Relaxed structures: amorphous Al84Hf10Ba6 oxide

A learned potential made each cell by melting and quenching, and DFT then relaxed it at 0 K.

A cell of the glass, with its volume free (Al34Ba2Hf4O61), relaxed in r2SCAN+rVV10:
101
Lattice="10.5413 0 0 0 10.5413 0 0 0 10.5413" pbc="T T T"
O 4.08 4.994 0.034
O 6.137 6.574 0.032
Hf 10.058 6.086 0.118
Al 4.363 6.713 0.102
Al 5.728 0.196 0.338
O 1.709 6.279 0.338
Al 2.421 4.59 0.669
O 3.87 0.629 0.758
O 6.742 9.373 0.844
Hf 7.679 2.704 0.863
O 8.737 4.576 0.868
Al 7.178 7.68 0.875
O 6.014 3.774 1.122
O 10.468 8.351 1.212
O 3.905 7.667 1.436
Al 0.26 2.296 1.513
O 0.818 4.032 1.524
Hf 1.943 8.013 1.756
O 6.542 1.129 1.853
O 9.873 6.196 2.231
Al 2.905 0.647 2.277
O 9.225 2.583 2.259
O 3.222 4.193 2.322
Al 5.015 4.278 2.549
Al 9.482 4.495 2.539
O 7.766 7.944 2.487
Al 7.273 9.761 2.535
O 1.603 1.862 2.565
Al 9.506 7.876 2.586
O 2.331 9.64 2.741
O 5.668 5.784 3.137
Al 1.757 3.648 3.217
O 8.77 10.327 3.22
O 1.912 6.803 3.399
O 3.979 1.166 3.541
Al 5.788 1.212 3.462
O 5.957 9.957 3.646
O 5.572 3.047 3.673
O 0.178 4.187 3.939
O 8.19 4.485 4.06
Ba 4.433 8.044 4.138
O 9.927 8.105 4.233
Al 6.8 5.624 4.464
Al 8.526 0.54 4.76
O 7.087 1.521 4.762
O 2.405 3.314 4.917
Al 3.393 1.865 5.008
Al 9.455 3.654 5.045
Hf 0.923 7.032 5.093
O 7.196 7.152 5.179
O 9.648 1.849 5.38
Al 6.254 2.964 5.359
Al 8.656 8.004 5.482
O 5.789 4.724 5.655
O 2.029 8.452 5.688
O 2.89 0.553 6.036
O 8.145 9.686 5.975
O 4.784 2.138 6.074
Al 2.032 4.043 6.522
O 9.841 7.216 6.467
O 9.593 4.349 6.607
O 1.309 5.618 6.562
O 4.907 9.404 6.673
Al 1.875 9.837 6.713
Al 10.425 1.637 6.97
Al 6.679 9.599 6.977
Al 4.466 0.64 7.069
O 7.016 3.207 7.1
O 0.358 10.532 7.231
Al 5.335 4.325 7.317
O 3.53 4.096 7.426
O 1.24 2.736 7.48
O 6.273 0.659 7.599
Al 10.238 5.923 7.622
Al 8.537 3.96 8.038
O 6.556 8.207 8.118
O 2.726 9.189 8.136
O 8.478 5.775 8.235
O 9.389 2.28 8.252
Al 4.641 8.549 8.268
O 3.444 1.124 8.538
O 5.885 5.48 8.478
Al 6.714 2.095 8.555
Al 3.386 2.874 8.756
O 5.153 3.05 8.945
Al 7.167 6.704 8.885
O 0.401 7.191 8.871
O 10.418 4.626 9.148
O 3.75 7.217 9.065
Al 0.463 2.954 9.209
Al 2.029 7.784 9.221
O 7.467 3.562 9.505
O 4.875 9.711 9.581
Ba 9.741 9.793 9.653
Al 3.218 10.329 9.77
O 2.162 3.326 9.911
O 7.027 1.18 10.043
Al 5.745 4.465 10.012
O 8.441 7.373 10.218
O 2.004 9.16 10.423
O 0.069 1.703 10.457

A cell of the glass, with its volume free (Al34Ba3Hf4O62), relaxed in r2SCAN+rVV10:
103
Lattice="10.7198 0 0 0 10.7198 0 0 0 10.7198" pbc="T T T"
Al 10.21 1.062 0.004
Al 10.003 8.677 0.035
Hf 5.151 0.954 0.129
O 9.008 2.342 0.234
O 7.17 6.106 0.178
O 2.776 3.912 0.299
O 2.269 6.488 0.255
O 8.146 8.768 0.33
Al 6.66 7.778 0.776
Al 4.676 3.721 0.934
O 3.892 10.189 0.949
O 9.987 10.26 0.96
O 10.33 7.36 1.129
O 8.866 4.611 1.157
Al 10.3 5.618 1.309
O 6.707 1.122 1.516
O 0.671 1.553 1.501
Al 2.535 5.333 1.599
O 6.384 3.739 1.672
O 4.304 5.269 1.669
O 6.165 9.274 1.687
O 4.29 2.168 1.841
Al 7.2 5.377 1.812
O 0.934 4.579 1.858
Hf 8.014 10.1 1.883
Hf 8.237 2.841 2.105
O 6.188 6.825 2.31
Al 0.69 2.984 2.528
Al 4.687 9.662 2.451
O 9.105 0.953 2.633
Al 0.337 0.128 2.651
O 0.761 9.022 2.885
Al 10.216 7.786 2.977
O 8.62 8.555 3.023
Al 5.784 1.838 3.097
Al 4.584 6.398 3.074
O 2.266 0.219 3.189
O 10.105 6.086 3.156
O 3.837 8.305 3.209
Al 3.338 1.647 3.371
O 9.886 3.22 3.396
O 2.72 5.882 3.379
O 4.853 0.322 3.517
O 7.822 4.957 3.466
O 2.093 2.974 3.588
Al 2.332 9.204 3.67
O 7.325 2.159 3.895
O 4.628 2.619 4.311
Al 9.674 4.803 4.296
O 10.549 0.331 4.418
Al 2.007 4.612 4.414
Al 8.815 1.113 4.46
O 5.194 5.628 4.59
O 7.766 10.366 4.61
Al 8.327 8.713 4.813
Al 7.055 5.499 4.993
O 10.03 8.29 5.11
O 0.515 4.891 5.197
O 7.293 7.331 5.373
O 1.988 9.067 5.364
Al 4.822 3.935 5.464
Al 0.34 9.701 5.467
O 3.096 4.447 5.814
O 8.682 4.864 5.795
O 8.898 1.946 6.128
O 6.454 4.137 6.056
Ba 3.388 7.143 6.418
Ba 6.162 0.633 6.545
O 1.422 2.083 6.819
Al 8.024 3.475 6.849
O 10.636 10.38 7.017
Al 2.683 3.228 7.061
Al 7.025 7.874 7.059
O 8.099 9.25 7.104
O 4.394 2.806 7.158
O 5.408 8.533 7.311
Ba 10.125 6.238 7.41
Hf 10.401 1.68 7.558
O 6.977 2.663 8.051
O 7.479 6.572 8.075
Al 9.457 9.665 8.133
O 9.438 3.543 8.156
Al 5.477 3.436 8.461
O 1.849 6.608 8.505
O 2.267 3.869 8.626
O 5.188 5.122 8.775
O 10.047 8.323 9.038
Al 5.028 9.008 8.958
O 9.569 0.426 9.115
O 3.282 8.964 9.204
O 5.607 10.621 9.27
Al 6.361 6.233 9.359
O 0.456 2.26 9.674
Al 1.852 5.238 9.689
Al 2.03 7.797 9.788
Al 2.184 2.629 9.939
Al 9.76 3.611 9.918
O 2.991 1.102 9.966
O 5.635 7.778 10.002
O 5.1 2.82 10.126
O 0.088 5.026 10.161
Al 2.664 10.174 10.414
O 1.245 9.184 10.58

A cell of the glass, with its volume free (Al34Ba2Hf4O61), relaxed in r2SCAN+rVV10:
101
Lattice="10.3561 0 0 0 10.3561 0 0 0 10.3561" pbc="T T T"
O 9.37 8.824 0.332
Al 1.871 8.869 0.319
O 9.516 1.62 0.436
O 8.381 4.359 0.438
Al 1.382 5.751 0.388
Al 4.238 6.056 0.518
O 1.124 0.185 0.61
Al 7.438 5.772 0.568
O 5.049 1.135 0.665
O 3.412 9.61 0.673
O 5.796 5.179 0.793
Al 7.61 8.605 0.829
Al 9.708 3.365 1.005
O 1.523 7.337 1.098
Al 9.764 0.038 1.253
O 0.562 4.685 1.485
O 5.779 8.845 1.529
Hf 3.075 1.189 1.605
O 7.83 7.049 1.722
O 7.954 10.097 1.776
O 6.834 2.56 1.893
Al 5.671 3.883 2.091
O 4.012 3.314 2.22
O 4.068 6.549 2.168
Hf 6.18 0.682 2.3
O 1.791 2.282 2.779
O 9.444 3.19 2.796
Al 5.129 7.741 2.784
O 9.923 0.267 3.046
O 4.445 0.86 3.246
Al 0.157 4.566 3.218
O 2.15 10.131 3.187
O 6.725 4.447 3.496
Al 8.21 6.91 3.492
Al 7.874 3.05 3.588
Al 0.988 1.019 3.705
Al 3.003 3.6 3.734
Al 8.408 10.013 3.791
O 7.452 1.352 3.888
O 9.415 5.748 3.857
O 6.407 6.975 3.921
O 1.684 4.742 3.985
O 4.306 8.521 4.116
O 6.62 9.599 4.074
Ba 1.712 7.277 4.242
O 8.916 8.351 4.248
Al 3.555 10.069 4.212
O 4.431 4.373 4.672
Al 5.786 5.454 4.849
O 2.994 2.566 5.224
Al 5.897 8.276 5.314
Al 6.615 0.655 5.403
O 0.681 1.417 5.396
O 8.699 2.969 5.392
O 3.005 0.056 5.795
O 8.455 0.087 5.781
O 4.901 6.831 5.9
O 5.963 2.151 6.029
Al 4.474 3.113 6.028
Al 9.473 1.534 6.145
O 6.724 4.855 6.223
Al 9.009 8.626 6.201
O 0.451 8.666 6.179
O 5.595 9.818 6.272
O 7.321 7.849 6.39
Al 2.208 1.575 6.455
Al 8.28 4.179 6.559
O 2.144 6.137 7.107
Al 4.166 10.209 7.194
O 9.678 4.959 7.263
O 4.271 4.443 7.381
O 3.289 8.627 7.448
O 3.812 1.735 7.52
Al 1.55 9.115 7.453
Hf 3.961 6.718 7.636
Al 1.003 5.023 7.726
O 1.578 0.52 7.832
O 9.563 1.632 7.875
O 1.778 3.376 7.865
Al 6.015 4.484 7.995
O 8.962 8.348 8.003
Al 7.3 7.523 8.226
O 7.695 3.866 8.269
O 5.957 6.225 8.371
Al 3.338 3.659 8.814
O 4.864 10.258 8.856
Al 9.105 4.786 9.102
O 1.15 8.539 9.077
Ba 7.425 1.438 9.235
Hf 0.724 1.73 9.244
O 5.167 3.161 9.193
O 0.355 6.004 9.283
Al 9.921 7.737 9.332
Al 4.393 1.525 9.354
O 8.265 6.45 9.451
O 0.017 3.57 9.624
O 6.725 8.623 9.62
O 4.179 7.419 9.745
O 2.791 2.145 9.988
O 2.964 5.07 10.006
Al 4.922 9.002 10.186

A cell of the glass, with its volume free (Al34Ba3Hf4O62), relaxed in r2SCAN+rVV10:
103
Lattice="10.7498 0 0 0 10.7498 0 0 0 10.7498" pbc="T T T"
O 1.219 6.261 0.037
O 9.072 5.669 0.132
O 7.313 3.07 0.197
Al 1.738 10.338 0.335
O 10.309 10.27 0.312
Al 10.262 1.411 0.425
O 3.358 0.291 0.454
Al 6.779 9.984 0.62
O 6.168 0.905 0.703
Al 8.555 7.387 0.698
Al 5.189 7.862 0.944
Hf 2.428 2.419 0.957
O 6.85 6.75 0.966
O 0.501 3.639 1.104
Al 1.101 7.773 1.117
O 5.572 4.611 1.211
Al 5.987 2.82 1.35
Hf 3.35 5.608 1.422
O 10.126 7.906 1.428
O 4.322 2.338 1.549
O 7.999 9.109 1.531
Al 4.636 0.521 1.677
O 9.255 1.295 1.838
O 1.575 9.41 1.855
O 5.332 9.484 1.933
Al 9.61 9.673 1.91
O 4.731 6.798 2.328
O 2.093 6.936 2.345
O 1.792 1.462 2.541
Al 6.058 5.654 2.584
O 2.411 4.296 2.811
Al 8.57 2.473 2.935
O 6.808 2.692 2.901
Al 0.41 4.048 2.908
O 9.334 4.036 2.944
O 4.944 0.735 3.424
O 0.148 5.757 3.51
O 10.228 9.959 3.493
O 7.504 5.847 3.56
Al 1.194 9.788 3.558
Al 5.567 9.87 3.925
O 5.001 4.806 3.975
Al 1.473 6.772 3.996
Al 9.247 5.515 4.138
Al 1.8 1.731 4.251
O 0.404 2.831 4.326
Al 3.269 4.448 4.448
O 6.226 8.299 4.383
O 1.648 8.398 4.63
Hf 6.301 1.773 4.731
O 8.523 2.018 4.67
Al 7.407 7.152 4.75
O 1.892 0.075 4.814
O 6.953 10.708 4.756
O 2.912 2.815 5.043
O 9.082 7.218 5.057
O 2.257 5.753 5.198
O 4.451 9.64 5.33
Al 9.774 2.986 5.496
Al 5.694 4.963 5.634
O 9.411 4.656 5.661
Al 2.791 9.322 5.773
Ba 9.204 10.375 5.86
O 6.338 6.511 6.038
O 6.632 3.586 6.117
Al 5.396 8.194 6.094
O 4.97 1.631 6.235
O 4.086 4.606 6.341
O 3.754 7.643 6.481
Al 3.755 2.793 6.586
Al 2.907 6.185 6.859
O 9.989 2.214 7.025
O 2.326 9.867 7.376
O 6.359 8.854 7.471
Ba 9.401 6.311 7.611
Al 6.722 3.306 7.87
O 1.478 7.243 7.952
O 3.301 2.666 8.238
O 10.287 9.507 8.232
Al 1.193 8.971 8.292
Ba 4.669 0.133 8.389
O 6.799 1.678 8.434
Al 9.716 3.081 8.503
O 8.18 4.065 8.544
O 3.161 5.609 8.523
O 6.8 6.4 8.908
O 5.569 4.075 9.029
Al 6.804 8.107 8.987
Al 3.814 4.088 9.104
O 0.053 4.326 9.053
Al 2.378 6.864 9.521
Al 9.327 9.703 9.663
O 9.362 1.908 9.782
O 8.509 8.134 9.758
Al 7.568 1.579 9.998
O 7.845 10.569 9.994
O 1.67 8.783 10.08
Hf 7.067 5.038 10.286
O 5.843 8.843 10.303
O 1.18 1.258 10.604
O 3.113 4.148 10.736
Al 10.713 4.922 10.671
O 3.747 7.086 10.747

A cell of the glass, with its volume free (Al34Ba2Hf4O61), relaxed in r2SCAN+rVV10:
101
Lattice="10.5467 0 0 0 10.5467 0 0 0 10.5467" pbc="T T T"
Al 1.256 4.636 0.061
Al 2.601 7.713 0.145
Hf 4.246 4.698 0.172
O 2.674 5.97 0.163
O 7.302 8.859 0.412
Al 8.548 10.113 0.445
O 0.126 3.139 0.52
O 0.994 8.277 0.609
O 7.209 0.714 0.686
Al 7.028 2.442 0.812
O 5.642 6.254 0.851
Al 10.116 7.209 1.011
Hf 5.579 9.899 0.973
O 3.914 8.504 1.118
O 0.41 5.691 1.205
Al 1.122 9.987 1.227
O 8.396 6.489 1.451
O 9.872 10.285 1.612
O 4.516 0.781 1.917
O 1.544 1.058 2.02
Al 0.654 2.541 2.028
O 4.354 4.585 2.286
O 7.187 3.052 2.355
Al 5.354 6.095 2.619
O 1.663 3.859 2.709
O 2.131 9.289 2.748
O 10.044 7.686 2.823
O 5.825 8.737 2.773
Al 0.773 5.396 2.866
Al 3.97 8.53 2.971
Hf 3.076 0.687 3.218
O 9.896 2.074 3.189
Al 8.573 6.459 3.213
Al 9.529 0.291 3.338
O 6.845 5.609 3.396
Al 3.475 3.854 3.643
O 9.706 5.054 3.553
O 1.666 6.674 3.569
O 4.198 6.944 3.727
O 7.933 10.376 3.661
Al 6.726 3.878 3.752
Al 0.915 8.334 3.839
Al 7.016 9.008 4.125
O 2.904 2.288 4.342
Al 9.554 3.445 4.267
O 3.945 9.798 4.312
O 0.217 10.001 4.392
O 8.067 7.58 4.523
O 5.214 3.487 4.554
Al 2.823 6.585 4.934
O 7.965 3.59 5.021
O 2.77 4.769 4.973
O 0.225 3.295 5.482
O 1.802 8.139 5.467
O 6.256 9.132 5.699
Al 2.039 3.14 5.821
Al 4.747 9.969 5.849
Al 0.483 0.001 6.073
Al 5.197 2.745 6.165
Al 8.146 7.093 6.213
O 9.514 0.86 6.347
O 5.184 1.034 6.354
O 1.512 1.443 6.484
O 6.797 5.908 6.519
Al 7.964 4.398 6.627
O 9.28 5.716 6.556
O 3.366 6.613 6.691
O 3.67 3.277 6.844
Al 10.31 2.309 6.935
O 3.756 9.317 7.13
O 1.564 4.457 7.241
O 6.487 3.329 7.321
Al 3.246 4.958 7.312
Al 2.225 8.077 7.279
O 8.631 8.328 7.31
Ba 7.449 0.094 7.517
Al 0.165 5.479 7.636
O 0.722 9.626 7.641
O 9.077 3.429 7.667
O 0.711 7.148 7.867
Al 5.849 6.103 7.978
Al 9.96 8.291 8.442
O 4.491 5.143 8.604
O 0.16 1.904 8.672
O 5.875 7.67 8.732
Al 4.505 8.779 8.654
Ba 3.337 1.514 8.89
Al 0.4 0.222 9.027
Al 6.84 3.615 9.034
O 2.951 8.081 9.031
O 7.111 5.35 9.066
O 0.051 4.82 9.271
O 9.415 10.002 9.438
Al 9.8 3.232 9.49
O 5.041 10.145 9.598
O 9.339 7.411 9.891
O 8.129 2.9 10.011
O 1.63 0.061 10.196
O 5.662 3.124 10.296
O 2.699 3.535 10.363
Hf 7.357 6.931 10.401

A cell of the glass, with its volume free (Al34Ba3Hf4O62), relaxed in r2SCAN+rVV10:
103
Lattice="10.6809 0 0 0 10.6809 0 0 0 10.6809" pbc="T T T"
Ba 3.034 6.714 0.031
O 0.801 5.141 0.102
O 1.528 2.41 0.33
O 7.036 6.783 0.316
Al 6.159 5.197 0.414
Ba 0.654 10.333 0.37
O 6.475 3.458 0.539
Al 10.557 6.526 0.651
O 7.11 9.409 0.734
O 4.616 8.669 1.084
O 1.01 7.804 1.168
Al 4.691 10.441 1.286
Al 6.22 8.022 1.395
O 7.826 1.672 1.5
O 3.131 0.618 1.791
Al 2.413 2.332 1.834
O 9.433 10.179 1.852
Al 7.738 10.622 1.902
O 5.523 5.665 1.979
O 9.451 6.41 1.961
Al 6.778 2.861 2.24
O 3.435 3.679 2.181
O 5.883 0.238 2.488
O 2.894 6.601 2.572
O 7.722 4.211 2.821
Al 1.786 7.984 2.858
O 6.796 7.67 3.047
O 0.923 9.675 3.046
O 1.398 1.837 3.221
Al 6.972 5.851 3.217
Al 2.281 0.083 3.353
Hf 3.941 5.213 3.379
Al 9.869 9.84 3.51
Al 9.925 6.327 3.618
O 3.137 9.076 3.58
O 6.004 2.437 3.802
O 7.916 10.363 3.763
O 10.407 4.5 3.929
O 0.776 7.062 4.113
Al 6.39 0.663 4.193
Al 0.401 2.882 4.254
Al 8.686 3.941 4.316
O 9.182 8.329 4.334
O 5.788 5.319 4.414
Al 7.274 8.696 4.435
O 8.402 5.882 4.478
O 9.442 2.291 4.556
O 3.287 0.604 4.785
Al 4.041 9.606 4.95
O 5.754 9.788 4.895
O 3.964 3.865 5.083
Al 5.801 3.623 5.245
O 10.296 10.497 5.189
O 3.041 6.192 5.289
Al 9.012 0.948 5.703
O 7.257 1.175 5.698
O 7.521 3.858 5.696
Al 1.495 6.898 5.721
O 1.308 2.996 5.757
O 6.916 7.817 6
Al 9.806 8.736 5.999
Hf 3.243 2.175 6.076
Hf 7.601 5.829 6.44
O 0.89 8.447 6.396
O 3.453 9.148 6.503
O 5.208 2.363 6.646
Al 3.831 5.259 6.563
O 9.307 7.193 6.83
O 8.539 9.793 6.767
O 5.59 5.213 6.927
O 0.917 5.765 7.047
Al 1.273 4.021 7.206
Al 6.695 1.616 7.308
O 9.192 1.534 7.419
Al 6.923 9.003 7.387
O 3.003 3.932 7.471
O 9.121 4.733 7.532
Hf 1.688 9.986 7.543
O 2.602 1.089 7.606
O 3.687 6.551 7.888
Al 3.864 8.292 7.937
Al 10.095 6.155 7.971
O 6.401 10.671 8.009
Al 9.137 3.125 8.308
Al 5.48 6.257 8.401
O 7.273 6.317 8.442
O 5.536 8.172 8.367
Al 9.002 10.599 8.366
O 0.379 3.362 8.509
O 0.006 10.175 8.539
O 7.253 2.702 8.65
O 2.611 8.994 8.964
O 7.91 8.955 8.995
Ba 4.229 2.657 9.515
Al 8.05 7.325 9.644
O 9.766 6.824 9.654
O 8.24 0.613 9.848
O 5.04 5.277 9.793
Al 6.731 10.259 9.83
O 9.304 3.17 10.165
Al 0.381 3.533 10.292
Al 7.792 2.286 10.447
O 5.305 0.472 10.457
